Relaxed crystal structures

ZrW2N4 (P-31m), relaxed in r2SCAN:
{"group": "P-31m", "cell": {"a": 5.065, "c": 10.778}, "sites": [["Zr", "1a", 0, 0, 0], ["Zr", "2d", "1/3", "2/3", 0.5], ["W", "6k", 0.3339, 0, 0.2506], ["N", "6k", 0.6725, 0, 0.1358], ["N", "6k", 0.6678, 0, 0.3712]]}

ZrW2N4 (Cc), relaxed in r2SCAN:
{"group": "Cc", "cell": {"a": 11.688, "b": 5.769, "c": 5.011, "beta": 108.16}, "sites": [["Zr", "4a", 0, 0.1855, 0], ["W", "4a", 0.2481, 0.1266, 0.8292], ["W", "4a", 0.2423, 0.6244, 0.8305], ["N", "4a", 0.1269, 0.1161, 0.4114], ["N", "4a", 0.1322, 0.6227, 0.4115], ["N", "4a", 0.3591, 0.1261, 0.576], ["N", "4a", 0.3625, 0.6158, 0.5859]]}

ZrMo2N4 (Cc), relaxed in r2SCAN:
{"group": "Cc", "cell": {"a": 11.659, "b": 5.758, "c": 5.005, "beta": 108.23}, "sites": [["Zr", "4a", 0, 0.1861, 0], ["Mo", "4a", 0.2479, 0.1269, 0.8297], ["Mo", "4a", 0.2427, 0.6248, 0.8317], ["N", "4a", 0.1267, 0.1154, 0.4114], ["N", "4a", 0.133, 0.6222, 0.4131], ["N", "4a", 0.3586, 0.1258, 0.5768], ["N", "4a", 0.3629, 0.6149, 0.5872]]}
